Relaxed structures from a DFT study of gaseous WCl5(NCO); name: pentachloro(isocyanato)tungsten

They can include metastable forms and fragments. An ion may have rearranged or come apart. Learned potentials proposed many of the starting structures.

The neutral form of WCl5(NCO) (1 C, 5 Cl, 1 N, 1 O and 1 W atoms, singlet), relaxed in ωB97X-D3(BJ):
9
pbc="F F F"
W -0.473 -0.111 -0.618
Cl -1.838 -0.423 -2.416
Cl -1.865 -1.39 0.662
Cl -1.655 1.754 -0.039
Cl 0.713 -1.976 -1.19
Cl 0.924 1.167 -1.893
O 2.107 0.495 2.752
C 1.408 0.328 1.845
N 0.679 0.154 0.898

The cation of WCl5(NCO) (1 C, 5 Cl, 1 N, 1 O and 1 W atoms, charge +1, doublet), relaxed in ωB97X-D3(BJ):
9
pbc="F F F"
W -0.407 -0.706 -0.242
Cl 2.025 -0.876 -0.35
Cl -0.595 -1.985 1.531
Cl 0.718 0.488 -2.048
Cl -2.427 -0.085 -0.837
Cl -0.41 -2.45 -1.648
O 0.815 2.866 1.622
C 0.381 1.896 1.204
N -0.1 0.853 0.767

The anion of WCl5(NCO) (1 C, 5 Cl, 1 N, 1 O and 1 W atoms, charge -1, doublet), relaxed in ωB97X-D3(BJ):
9
pbc="F F F"
W -0.493 -0.109 -0.635
Cl -1.865 -0.44 -2.457
Cl -1.902 -1.41 0.71
Cl -1.692 1.811 -0.033
Cl 0.749 -2.021 -1.181
Cl 0.959 1.202 -1.925
O 2.142 0.473 2.758
C 1.419 0.322 1.844
N 0.684 0.171 0.919

The neutral form of WCl4(NCO) (1 C, 4 Cl, 1 N, 1 O and 1 W atoms, doublet), relaxed in ωB97X-D3(BJ):
8
pbc="F F F"
W -0.077 -0.736 -0.417
Cl 1.702 -1.704 0.682
Cl 0.977 -1.073 -2.366
Cl -1.866 0.15 -1.569
Cl -1.401 -2.386 0.324
O 0.307 2.949 1.663
C 0.221 1.933 1.122
N 0.137 0.866 0.561

The cation of WCl4(NCO) (1 C, 4 Cl, 1 N, 1 O and 1 W atoms, charge +1, singlet), relaxed in ωB97X-D3(BJ):
8
pbc="F F F"
W 0.14 -0.567 -0.651
Cl 2.294 -0.555 -0.188
Cl 0.522 -1.993 -2.338
Cl -0.699 0.883 -2.08
Cl -1.184 -2.044 0.303
O -0.538 2.19 2.519
C -0.362 1.445 1.672
N -0.173 0.642 0.762

The anion of WCl4(NCO) (1 C, 4 Cl, 1 N, 1 O and 1 W atoms, charge -1, triplet), relaxed in ωB97X-D3(BJ):
8
pbc="F F F"
W 0.026 -0.695 -0.577
Cl 1.896 -1.562 0.635
Cl 1.305 -0.523 -2.462
Cl -1.848 0.227 -1.742
Cl -1.155 -2.604 -0.153
O -0.096 2.632 2.184
C -0.074 1.721 1.435
N -0.055 0.802 0.68
